Relaxed structures from a DFT study of interstitial H in amorphous InGaZnO4

They can include metastable forms and reference structures, such as a clean host or a free molecule. Learned potentials proposed many of the starting structures, and made any amorphous part.

A periodic cell (24 Ga, 1 H, 24 In, 96 O and 24 Zn atoms, charge +1), relaxed in r2SCAN:
169
Lattice="12.9318 0 0 0 12.9318 0 0 0 12.9318" pbc="T T T"
O 10.548 7.862 0.045
O 11.229 1.622 0.12
Zn 10.941 6.019 0.333
O 12.92 6.133 0.31
O 4.353 8.758 0.319
Zn 2.628 9.677 0.277
In 6.372 7.202 0.409
O 1.747 11.59 0.524
O 2.379 1.329 0.726
O 7.83 5.652 0.651
O 5.288 1.186 0.847
Ga 3.283 5.414 0.804
Ga 1.539 2.936 0.906
O 0.913 9.041 0.858
Ga 0.122 10.735 1.027
In 5.54 10.263 1.14
O 4.939 5.862 1.362
In 11.027 3.261 1.454
Ga 0.474 7.425 1.549
Ga 8.632 11.551 1.64
O 8.916 3.205 1.849
Zn 10.412 8.599 1.799
O 6.813 11.892 1.834
O 6.79 8.72 1.862
Zn 2.559 12.722 1.912
O 0.043 2.791 2.028
O 2.396 4.195 1.999
O 10.798 5.271 2.189
O 4.068 11.373 2.324
O 1.863 6.594 2.434
O 9.649 12.902 2.421
In 8.691 5.366 2.516
O 9.529 10.18 2.461
O 12.158 8.026 2.818
O 12.581 11.007 2.758
In 5.312 0.241 2.902
Zn 5.312 5.359 3.12
O 9.338 7.388 3.077
In 8.703 1.585 3.19
O 3.115 0.787 3.444
O 6.654 1.764 3.359
Ga 1.409 4.917 3.421
Zn 10.883 11.646 3.441
In 7.971 8.925 3.551
O 2.369 9.094 3.661
Ga 12.874 2.291 3.831
O 7.123 5.008 3.833
Ga 2.852 7.36 3.818
Zn 0.375 9.528 3.795
O 11.023 2.622 3.855
Ga 3.635 10.472 3.909
Zn 3.211 2.632 3.986
In 11.112 6.527 3.985
O 4.612 6.955 4.066
O 4.542 3.926 4.283
O 5.248 9.718 4.299
O 1.422 3.269 4.362
O 12.758 5.321 4.402
O 0.238 0.666 4.598
In 6.431 3.164 4.882
O 9.499 5.173 4.949
O 2.304 5.866 4.913
O 5.407 12.536 4.94
O 2.587 11.436 5.039
Ga 1.975 0.229 5.069
O 8.171 10.283 5.059
O 8.619 2.317 5.211
Ga 10.129 3.415 5.246
O 7.184 7.595 5.206
O 10.654 12.015 5.293
Ga 5.368 8.211 5.357
Zn 6.436 11.036 5.548
Ga 7.668 5.799 5.569
Zn 4.199 5.556 5.749
O 0.266 9.504 5.697
O 3.051 1.506 5.932
Ga 0.822 5.372 6.015
O 11.272 7.135 6.006
O 6.217 4.842 6.307
Zn 12.109 12.776 6.288
Ga 9.432 11.093 6.363
In 4.827 0.609 6.638
O 4.349 7.376 6.643
Zn 1.617 10.636 6.552
Ga 12.637 8.151 6.73
Zn 8.108 1.22 6.766
O 6.316 2.126 6.755
O 7.841 12.189 6.802
O 5.954 9.548 6.882
O 1.05 12.542 6.911
O 10.653 3.651 6.959
O 0.626 3.825 6.974
In 7.822 8.535 7.117
In 10.395 5.727 7.241
O 9.641 9.379 7.153
O 3.476 4.595 7.321
O 8.439 6.326 7.266
O 0.762 6.665 7.301
In 2.382 2.798 7.397
In 5.387 3.784 8.013
O 2.543 9.945 8.031
O 10.469 11.601 7.969
O 11.871 1.006 8.115
In 4.297 8.839 8.123
O 5.09 12.393 8.334
O 4.188 2.019 8.385
In 12.187 3.133 8.392
O 12.376 8.613 8.48
O 8.664 0.982 8.716
Zn 10.781 9.784 8.723
Zn 2.85 5.803 8.793
In 7.108 12.215 8.787
Ga 10.377 0.209 8.913
In 0.899 0.057 8.966
O 11.401 5.237 9.03
O 7.159 7.996 9.012
O 1.326 2.25 9.143
Zn 7.795 6.229 9.214
Zn 12.801 6.623 9.161
O 6.616 4.688 9.436
O 3.008 7.578 9.395
In 1.278 9.331 9.586
Ga 4.469 0.733 9.728
O 0.178 11.144 9.651
O 3.974 4.471 9.892
H 7.825 4.06 10.031
O 7.721 10.762 10.032
O 5.044 9.414 10.062
O 2.971 12.46 10.107
O 1.236 5.29 10.155
O 11.315 2.926 10.29
O 6.286 0.636 10.414
Zn 7.946 1.749 10.371
Ga 6.848 9.171 10.377
O 8.581 3.581 10.513
O 9.288 6.166 10.451
Ga 10.281 4.563 10.572
O 10.264 9.354 10.575
In 2.316 3.449 10.726
O 10.367 12.653 10.712
Zn 4.051 10.923 10.812
Ga 5.437 4.866 10.926
O 0.207 7.797 10.856
O 0.284 0.559 11.116
Zn 12.114 11.8 11.148
O 3.708 1.724 11.217
O 2.565 9.682 11.249
Zn 9.303 10.901 11.172
In 3.875 7.911 11.292
O 5.491 6.579 11.496
Zn 9.215 7.803 11.46
Ga 12.272 2.108 11.628
Ga 0.993 6.331 11.692
Zn 11.781 8.886 11.773
In 2.196 0.201 11.947
O 7.483 8.542 11.973
O 6.041 3.556 12.086
O 0.737 3.201 12.172
O 8.123 1.574 12.346
O 5.218 11.432 12.309
Zn 9.787 0.546 12.496
O 10.325 4.366 12.481
O 2.617 6.603 12.485
In 6.608 0.022 12.559
Ga 4.605 2.489 12.712
O 3.333 3.85 12.663
O 11.807 10.681 12.652
O 8.633 11.85 12.749
In 8.097 3.7 12.766

A periodic cell (24 Ga, 1 H, 24 In, 96 O and 24 Zn atoms, charge +1), relaxed in HSE06:
169
Lattice="12.9318 0 0 0 12.9318 0 0 0 12.9318" pbc="T T T"
O 10.54 7.856 0.039
O 11.213 1.645 0.096
Zn 10.954 6.015 0.336
O 12.924 6.17 0.3
O 4.362 8.771 0.303
Zn 2.627 9.675 0.261
In 6.369 7.198 0.408
O 1.755 11.607 0.514
O 2.378 1.336 0.719
O 7.813 5.637 0.66
O 5.292 1.18 0.844
Ga 3.298 5.406 0.781
Ga 1.523 2.931 0.913
O 0.933 9.057 0.9
Ga 0.14 10.746 1.027
In 5.539 10.261 1.145
O 4.931 5.879 1.372
In 11.018 3.256 1.453
Ga 0.473 7.437 1.558
Ga 8.618 11.556 1.644
O 8.918 3.199 1.845
Zn 10.402 8.592 1.797
O 6.805 11.884 1.845
O 6.78 8.716 1.866
Zn 2.589 12.736 1.903
O 0.022 2.754 2.013
O 2.344 4.236 1.96
O 10.787 5.262 2.188
O 4.075 11.368 2.338
O 9.51 10.176 2.445
O 9.623 12.905 2.435
In 8.688 5.365 2.507
O 1.834 6.616 2.477
O 12.572 11.009 2.749
O 12.14 8.021 2.814
In 5.323 0.23 2.916
Zn 5.31 5.372 3.129
O 9.33 7.379 3.078
In 8.691 1.593 3.185
O 6.653 1.758 3.367
Ga 1.403 4.935 3.421
Zn 10.871 11.647 3.433
O 3.137 0.789 3.454
In 7.972 8.919 3.545
O 2.367 9.097 3.699
Ga 12.872 2.283 3.82
O 7.131 5.007 3.825
Ga 2.841 7.364 3.845
Zn 0.365 9.533 3.795
O 11.029 2.627 3.853
Ga 3.629 10.473 3.922
Zn 3.204 2.631 4.017
In 11.107 6.525 3.981
O 4.598 6.953 4.086
O 1.412 3.278 4.33
O 4.547 3.922 4.28
O 5.231 9.714 4.323
O 12.752 5.328 4.409
O 0.25 0.675 4.605
In 6.431 3.171 4.868
O 9.498 5.169 4.942
O 2.297 5.859 4.927
O 5.42 12.54 4.95
O 8.166 10.277 5.042
Ga 1.976 0.232 5.08
O 2.596 11.447 5.055
O 8.629 2.31 5.2
Ga 10.129 3.416 5.235
O 7.185 7.592 5.209
O 10.651 11.999 5.289
Ga 5.371 8.207 5.369
Ga 7.677 5.797 5.561
Zn 6.432 11.019 5.551
O 0.255 9.502 5.697
Zn 4.194 5.558 5.76
O 3.044 1.505 5.956
Ga 0.814 5.359 6.016
O 11.25 7.146 5.994
O 6.24 4.827 6.297
Zn 12.102 12.756 6.292
Ga 9.422 11.088 6.354
In 4.83 0.615 6.631
Zn 1.611 10.634 6.553
O 6.313 2.127 6.728
O 4.36 7.373 6.654
Ga 12.619 8.153 6.724
Zn 8.096 1.209 6.752
O 7.844 12.179 6.811
O 10.684 3.669 6.933
O 5.955 9.529 6.894
O 1.038 12.538 6.925
O 0.656 3.818 6.989
In 7.815 8.521 7.119
In 10.402 5.73 7.225
O 9.609 9.39 7.16
O 3.508 4.582 7.336
O 8.451 6.319 7.256
O 0.721 6.659 7.285
In 2.408 2.801 7.427
In 5.412 3.776 7.995
O 2.533 9.91 8.023
O 10.485 11.606 7.953
O 11.862 1.019 8.132
In 4.288 8.828 8.126
O 5.102 12.415 8.322
O 4.216 2.026 8.388
In 12.187 3.14 8.378
O 12.38 8.629 8.472
O 8.655 0.969 8.716
Zn 10.769 9.779 8.717
Zn 2.881 5.787 8.825
In 7.102 12.211 8.785
Ga 10.368 0.201 8.907
In 0.88 0.075 8.963
O 11.392 5.249 9.012
O 7.184 7.991 9.015
O 1.345 2.243 9.148
Zn 7.799 6.215 9.2
Zn 12.807 6.622 9.155
O 6.608 4.677 9.43
O 3.034 7.566 9.401
In 1.277 9.347 9.586
Ga 4.472 0.737 9.73
O 0.207 11.165 9.662
O 3.969 4.457 9.911
H 7.832 4.054 10.034
O 7.705 10.764 10.026
O 5.048 9.403 10.051
O 2.999 12.461 10.134
O 1.243 5.295 10.171
O 11.342 2.959 10.28
O 6.281 0.623 10.419
Zn 7.93 1.747 10.367
O 9.285 6.156 10.446
Ga 6.848 9.165 10.37
O 8.581 3.577 10.507
Ga 10.28 4.566 10.566
O 10.253 9.364 10.575
In 2.32 3.451 10.743
O 10.366 12.649 10.705
O 0.214 7.812 10.843
Zn 4.068 10.912 10.83
Ga 5.439 4.855 10.925
O 0.287 0.574 11.117
Zn 12.119 11.812 11.147
O 3.709 1.73 11.217
O 2.574 9.667 11.238
Zn 9.282 10.91 11.168
In 3.886 7.908 11.291
O 5.479 6.561 11.512
Zn 9.211 7.798 11.452
Ga 12.276 2.123 11.621
Ga 1.004 6.356 11.689
Zn 11.766 8.887 11.769
In 2.192 0.217 11.942
O 7.472 8.522 11.962
O 6.053 3.553 12.085
O 0.749 3.197 12.172
O 8.113 1.577 12.342
O 5.246 11.42 12.321
Zn 9.778 0.554 12.481
O 10.316 4.371 12.476
O 2.622 6.611 12.489
In 6.605 0.022 12.563
O 11.841 10.68 12.643
Ga 4.618 2.483 12.704
O 3.359 3.847 12.662
In 8.102 3.699 12.763
O 8.624 11.86 12.758

A periodic cell (24 Ga, 24 In, 96 O and 24 Zn atoms), relaxed in r2SCAN:
168
Lattice="12.9318 0 0 0 12.9318 0 0 0 12.9318" pbc="T T T"
O 10.552 7.837 0.006
O 11.121 1.64 0.092
In 7.767 3.51 0.147
O 4.595 8.626 0.183
Zn 2.741 9.101 0.221
O 0.134 6.265 0.337
Zn 11.11 6.062 0.385
In 6.389 7.161 0.373
O 7.942 1.398 0.499
O 1.632 11.877 0.483
O 2.519 1.565 0.595
Ga 3.295 5.474 0.706
O 7.788 5.572 0.691
O 5.021 0.948 0.827
Ga 1.404 2.991 0.866
O 1.07 9.153 1.008
Ga 0.206 10.825 1.02
In 5.605 10.21 1.157
O 4.942 5.846 1.327
In 11.007 3.256 1.524
Ga 0.552 7.512 1.619
Ga 8.681 11.577 1.565
Zn 10.435 8.619 1.748
O 2.306 4.293 1.816
Zn 2.681 12.821 1.755
O 6.819 8.657 1.898
O 6.85 11.822 1.914
O 0.018 2.641 1.988
O 8.933 3.357 2.006
O 10.851 5.331 2.226
O 4.065 11.307 2.302
O 1.983 6.683 2.437
O 9.556 10.187 2.396
In 8.73 5.461 2.544
O 9.638 12.875 2.487
O 12.584 11.05 2.748
In 8.397 1.506 2.803
O 12.185 8.089 2.81
In 5.295 0.144 2.904
Zn 5.334 5.403 3.09
O 9.386 7.443 3.087
O 6.425 1.851 3.228
O 3.097 0.777 3.376
Ga 1.507 4.988 3.373
Zn 10.866 11.656 3.464
In 8.025 8.983 3.551
Ga 12.917 2.353 3.839
O 11.121 2.742 3.848
O 7.122 5.049 3.84
O 2.383 9.12 3.758
Zn 0.384 9.605 3.805
Ga 2.923 7.408 3.877
Ga 3.648 10.488 3.935
Zn 3.287 2.61 3.968
In 11.167 6.561 3.972
O 4.691 7.008 4.039
O 1.509 3.311 4.234
O 4.545 3.969 4.232
O 12.866 5.418 4.342
O 5.266 9.757 4.361
O 0.261 0.727 4.617
In 6.43 3.179 4.837
O 9.492 5.186 4.95
O 2.384 5.882 4.893
Ga 2.002 0.247 4.971
O 8.521 2.262 5.006
O 8.212 10.379 5.008
O 5.415 12.528 4.954
O 2.619 11.471 5.08
Ga 10.024 3.355 5.155
O 7.255 7.617 5.251
O 10.7 11.964 5.347
Ga 5.443 8.221 5.366
Ga 7.652 5.794 5.577
Zn 6.477 11.039 5.591
Zn 4.245 5.557 5.727
O 0.259 9.56 5.703
O 3.069 1.516 5.853
Ga 0.871 5.418 5.984
O 11.316 7.144 5.983
Zn 12.117 12.86 6.231
O 6.168 4.859 6.317
Ga 9.406 11.106 6.391
In 4.813 0.59 6.65
Zn 8.08 1.236 6.646
O 4.343 7.405 6.601
Zn 1.582 10.702 6.577
O 6.269 2.14 6.7
Ga 12.667 8.173 6.718
O 0.577 3.811 6.822
O 7.814 12.218 6.811
O 10.5 3.551 6.901
O 6.032 9.503 6.934
O 1.019 12.592 6.941
In 10.377 5.672 7.134
O 3.404 4.561 7.233
In 7.857 8.42 7.25
O 9.626 9.373 7.154
In 2.311 2.76 7.315
O 8.402 6.21 7.312
O 0.883 6.732 7.252
In 5.303 3.744 7.985
O 2.528 9.998 8.047
O 11.769 1.054 8.076
In 4.276 8.894 8.065
O 10.279 11.644 8.085
O 4.109 1.95 8.338
In 12.108 3.235 8.306
O 5.157 12.409 8.365
O 12.407 8.684 8.458
Zn 2.823 5.831 8.645
O 8.552 1.169 8.651
Zn 10.762 9.809 8.722
O 11.546 5.304 8.769
In 7.178 12.312 8.845
In 0.684 0.143 8.943
Ga 10.245 0.336 8.914
O 1.24 2.309 9.07
Zn 12.807 6.683 9.115
O 7.294 7.783 9.141
Zn 7.748 5.897 9.282
O 3.066 7.566 9.298
O 6.686 4.184 9.526
In 1.281 9.426 9.629
Ga 4.45 0.702 9.732
O 4.002 4.46 9.745
O 0.139 11.211 9.739
O 7.746 10.711 9.941
Zn 7.518 2.342 9.994
O 5.119 9.359 10.008
O 1.289 5.385 10.15
O 11.269 2.965 10.214
O 3.074 12.369 10.204
Ga 6.921 9.116 10.358
O 6.309 0.762 10.457
O 9.263 5.869 10.512
In 2.273 3.508 10.626
O 10.212 9.309 10.556
O 10.261 12.763 10.715
O 0.21 7.868 10.831
Ga 10.079 4.266 10.917
Zn 4.111 10.845 10.914
Ga 5.337 4.598 11.009
O 0.184 0.656 11.076
O 3.589 1.773 11.114
In 4.064 7.78 11.105
Zn 9.283 10.902 11.145
Zn 11.999 11.91 11.213
O 8.738 3.01 11.291
O 2.653 9.563 11.263
O 5.576 6.351 11.433
Zn 9.234 7.634 11.397
Ga 12.167 2.216 11.641
Ga 1.043 6.438 11.666
Zn 11.741 8.914 11.741
In 2.099 0.275 11.855
O 7.535 8.438 11.95
O 0.722 3.234 12.102
O 5.89 3.271 12.176
O 5.403 11.292 12.282
Zn 9.531 0.814 12.359
O 3.434 4.041 12.433
O 2.667 6.798 12.473
In 6.563 0.033 12.593
O 10.824 4.362 12.591
O 11.883 10.658 12.644
O 8.602 11.852 12.678
Ga 4.294 2.351 12.796

A periodic cell (24 Ga, 24 In, 96 O and 24 Zn atoms), relaxed in HSE06:
168
Lattice="12.9318 0 0 0 12.9318 0 0 0 12.9318" pbc="T T T"
O 10.554 7.835 0.002
O 11.106 1.659 0.079
In 7.745 3.5 0.157
O 4.612 8.623 0.175
Zn 2.745 9.077 0.199
O 0.145 6.316 0.319
Zn 11.137 6.067 0.402
In 6.384 7.153 0.374
O 7.916 1.397 0.501
O 1.653 11.89 0.469
O 2.499 1.569 0.57
Ga 3.299 5.464 0.7
O 7.764 5.552 0.711
O 4.99 0.937 0.835
Ga 1.404 3.005 0.855
O 1.104 9.168 1.042
Ga 0.239 10.837 1.019
In 5.607 10.196 1.175
O 4.933 5.852 1.334
In 11.002 3.262 1.517
Ga 0.559 7.531 1.626
Ga 8.662 11.577 1.575
Zn 10.43 8.618 1.746
Zn 2.764 12.838 1.704
O 2.275 4.32 1.815
O 6.815 8.649 1.905
O 6.84 11.813 1.93
O 0.008 2.65 1.968
O 8.934 3.349 1.996
O 10.843 5.33 2.235
O 4.079 11.297 2.322
O 9.538 10.184 2.387
In 8.731 5.455 2.541
O 1.956 6.693 2.474
O 9.619 12.88 2.481
O 12.58 11.051 2.733
In 8.404 1.515 2.806
O 12.176 8.089 2.803
In 5.313 0.126 2.931
Zn 5.337 5.409 3.096
O 9.38 7.435 3.082
O 6.442 1.821 3.251
O 3.124 0.789 3.364
Ga 1.488 4.996 3.383
Zn 10.859 11.658 3.442
In 8.029 8.971 3.548
Ga 12.911 2.339 3.812
O 11.12 2.735 3.841
O 7.131 5.042 3.834
O 2.381 9.113 3.796
Zn 0.383 9.618 3.807
Ga 2.912 7.4 3.903
Zn 3.274 2.626 3.978
In 11.165 6.57 3.965
O 4.678 7 4.05
Ga 3.638 10.483 3.95
O 1.488 3.308 4.217
O 4.561 3.96 4.231
O 12.856 5.43 4.359
O 5.246 9.746 4.382
O 0.277 0.72 4.594
In 6.438 3.179 4.828
Ga 2.022 0.258 4.917
O 9.492 5.186 4.938
O 2.38 5.866 4.906
O 8.528 2.267 5.007
O 8.199 10.361 5
O 5.405 12.517 4.971
Ga 10.029 3.361 5.144
O 2.61 11.484 5.08
O 7.251 7.605 5.252
O 10.679 11.957 5.326
Ga 5.442 8.21 5.369
Ga 7.66 5.786 5.571
Zn 6.468 11.017 5.599
Zn 4.249 5.549 5.736
O 0.236 9.594 5.702
O 3.051 1.507 5.864
Ga 0.865 5.43 5.995
O 11.287 7.18 5.962
Zn 12.12 12.818 6.193
O 6.193 4.837 6.314
Ga 9.396 11.102 6.381
In 4.802 0.591 6.647
Zn 8.063 1.221 6.633
O 4.352 7.394 6.602
Zn 1.579 10.718 6.588
O 6.258 2.13 6.676
Ga 12.641 8.206 6.706
O 7.818 12.205 6.817
O 10.527 3.582 6.876
O 0.608 3.832 6.853
O 6.027 9.478 6.944
O 0.971 12.584 6.966
In 10.39 5.692 7.106
O 3.441 4.535 7.246
O 0.851 6.772 7.219
In 7.847 8.407 7.24
O 9.591 9.385 7.162
In 2.321 2.757 7.33
O 8.418 6.208 7.298
In 5.321 3.717 7.97
O 2.523 9.955 8.038
O 11.73 1.096 8.097
In 4.273 8.868 8.069
O 10.302 11.651 8.063
O 4.12 1.942 8.335
In 12.099 3.268 8.302
O 12.407 8.723 8.447
O 5.168 12.427 8.354
O 8.531 1.148 8.655
O 11.567 5.336 8.722
Zn 2.884 5.787 8.69
Zn 10.74 9.806 8.718
In 7.167 12.302 8.84
In 0.601 0.187 8.929
Ga 10.226 0.327 8.912
O 1.242 2.31 9.068
Zn 12.837 6.702 9.087
O 7.318 7.78 9.132
Zn 7.775 5.892 9.263
O 3.131 7.526 9.299
O 6.684 4.173 9.51
In 1.278 9.467 9.631
Ga 4.457 0.7 9.739
O 4.007 4.419 9.764
O 0.181 11.255 9.766
O 7.73 10.715 9.943
Zn 7.521 2.324 10.007
O 5.132 9.339 10.005
O 11.274 3.017 10.219
O 1.31 5.39 10.157
Ga 6.931 9.103 10.349
O 3.148 12.351 10.267
O 6.302 0.752 10.473
O 9.274 5.867 10.507
In 2.263 3.504 10.64
O 10.208 9.322 10.561
O 10.257 12.755 10.711
O 0.228 7.887 10.807
Ga 10.064 4.271 10.945
Zn 4.146 10.815 10.946
Ga 5.365 4.585 10.987
O 0.178 0.682 11.076
O 3.57 1.781 11.104
In 4.085 7.77 11.104
Zn 9.263 10.912 11.144
O 2.667 9.534 11.245
Zn 12.002 11.925 11.224
O 8.716 3.031 11.304
O 5.571 6.33 11.443
Zn 9.238 7.635 11.398
Ga 12.159 2.238 11.637
Ga 1.06 6.466 11.652
Zn 11.738 8.916 11.735
In 2.087 0.274 11.831
O 7.527 8.414 11.94
O 0.709 3.248 12.1
O 5.87 3.278 12.189
O 5.433 11.273 12.318
Zn 9.528 0.792 12.389
O 3.396 4.017 12.459
O 2.678 6.798 12.475
In 6.543 0.031 12.611
O 10.819 4.374 12.607
O 11.924 10.656 12.64
O 8.598 11.859 12.691
Ga 4.275 2.341 12.785

A periodic cell (24 Ga, 1 H, 24 In, 96 O and 24 Zn atoms, charge +1), relaxed in r2SCAN:
169
Lattice="12.9318 0 0 0 12.9318 0 0 0 12.9318" pbc="T T T"
O 10.553 7.856 0.044
O 11.137 1.607 0.106
In 7.751 3.535 0.122
O 4.453 8.735 0.248
Zn 2.715 9.683 0.208
Zn 11.122 6.065 0.346
O 0.143 6.247 0.323
In 6.394 7.178 0.358
O 7.923 1.42 0.471
O 1.782 11.661 0.454
O 2.425 1.428 0.628
O 7.799 5.601 0.659
Ga 1.531 3.031 0.831
Ga 3.266 5.47 0.825
O 5.03 1 0.853
O 1.057 9.139 0.966
Ga 0.192 10.799 1.041
In 5.606 10.23 1.139
O 4.963 5.852 1.322
In 11.049 3.264 1.499
Ga 0.616 7.493 1.583
Ga 8.659 11.564 1.603
Zn 10.434 8.618 1.799
Zn 2.72 12.777 1.761
O 6.815 8.662 1.889
O 0.097 2.786 1.988
O 8.949 3.364 1.961
O 2.461 4.177 2.035
O 6.829 11.811 1.95
O 10.825 5.333 2.178
O 4.061 11.284 2.328
O 2.036 6.61 2.382
In 8.729 5.466 2.505
O 9.5 10.17 2.471
O 9.612 12.876 2.504
In 8.393 1.542 2.787
O 12.229 8.047 2.809
O 12.578 11.064 2.754
In 5.297 0.133 2.952
Zn 5.353 5.406 3.093
O 9.41 7.438 3.155
O 6.419 1.843 3.256
O 3.13 0.771 3.386
Ga 1.531 4.91 3.474
Zn 10.92 11.765 3.469
In 7.991 8.957 3.574
Ga 0.015 2.364 3.816
O 11.129 2.684 3.806
O 7.155 5.042 3.826
Ga 2.897 7.389 3.845
O 2.334 9.096 3.797
Zn 0.349 9.572 3.803
Zn 3.3 2.635 3.859
In 11.198 6.492 3.923
Ga 3.631 10.454 3.957
O 4.651 6.964 4.086
O 4.536 3.998 4.269
O 12.816 5.269 4.267
O 1.536 3.245 4.388
O 5.252 9.723 4.396
O 0.266 0.714 4.589
In 6.424 3.185 4.854
Ga 2.014 0.245 4.959
O 8.527 2.261 4.985
O 9.559 5.167 4.973
O 2.24 5.985 4.953
O 5.404 12.485 5
Ga 10.058 3.306 5.13
O 2.549 11.436 5.051
O 7.231 7.586 5.221
O 8.208 10.139 5.282
Ga 5.422 8.187 5.409
O 10.683 12.044 5.354
Ga 7.676 5.781 5.561
Zn 4.172 5.557 5.732
O 12.93 9.647 5.681
Zn 6.444 11.005 5.676
O 3.05 1.484 5.889
Ga 0.62 5.63 5.994
O 11.731 6.864 6.035
Zn 12.143 12.92 6.218
O 6.238 4.84 6.324
Ga 9.462 11.145 6.405
Zn 1.482 10.644 6.524
Zn 8.085 1.233 6.62
O 4.316 7.383 6.639
In 4.789 0.6 6.676
O 6.279 2.117 6.705
Ga 11.795 8.644 6.667
O 7.83 12.21 6.801
O 10.523 3.452 6.893
O 0.527 4.008 6.883
O 1.001 12.535 6.948
O 10.032 9.253 6.954
O 6.051 9.458 6.97
In 10.392 5.551 7.119
In 8.01 8.511 7.102
In 2.263 2.865 7.203
O 8.49 6.292 7.247
O 3.486 4.557 7.267
H 1.596 7.479 7.287
O 1.216 6.615 7.513
O 2.452 9.829 7.929
In 5.326 3.736 7.981
O 11.771 0.998 8.08
In 4.293 8.852 8.115
O 10.168 11.592 8.139
O 4.105 1.983 8.339
In 12.142 3.203 8.331
O 12.389 8.625 8.412
O 5.146 12.406 8.397
O 8.554 1.179 8.634
Zn 2.822 5.8 8.743
O 11.532 5.285 8.786
In 7.178 12.349 8.848
In 0.742 0.106 8.941
Ga 10.236 0.344 8.923
O 1.244 2.311 8.993
Zn 11.068 10.064 8.974
Zn 12.734 6.717 9.119
O 7.518 7.923 9.053
Zn 7.833 6.002 9.218
O 3.083 7.573 9.386
O 6.724 4.28 9.488
In 1.282 9.383 9.601
O 12.894 11.118 9.646
Ga 4.428 0.753 9.719
O 3.999 4.456 9.836
Zn 7.538 2.367 9.965
O 5.135 9.36 10.024
O 7.719 10.778 9.99
O 2.969 12.415 10.101
O 11.246 2.915 10.207
O 1.254 5.337 10.154
Ga 6.949 9.133 10.315
O 6.302 0.823 10.449
O 9.288 5.904 10.51
In 2.259 3.48 10.632
O 10.254 9.359 10.612
O 10.243 12.768 10.722
O 0.216 7.864 10.828
Zn 4.136 10.914 10.785
Ga 10.097 4.281 10.892
Ga 5.447 4.713 10.933
O 0.2 0.599 11.047
O 3.591 1.75 11.149
In 3.988 7.861 11.237
O 2.637 9.683 11.198
Zn 9.249 10.901 11.194
Zn 11.975 11.92 11.224
O 8.716 3.068 11.264
O 5.594 6.46 11.406
Zn 9.25 7.667 11.404
Ga 12.163 2.178 11.636
Ga 1.06 6.406 11.653
Zn 11.774 8.909 11.804
In 2.108 0.236 11.868
O 7.54 8.477 11.931
O 0.713 3.162 12.089
O 5.828 3.406 12.192
O 5.303 11.374 12.279
Zn 9.531 0.795 12.397
O 2.69 6.664 12.449
In 6.537 0.065 12.579
O 3.189 3.896 12.645
O 10.852 4.357 12.558
O 11.88 10.69 12.662
O 8.579 11.856 12.72
Ga 4.313 2.375 12.801
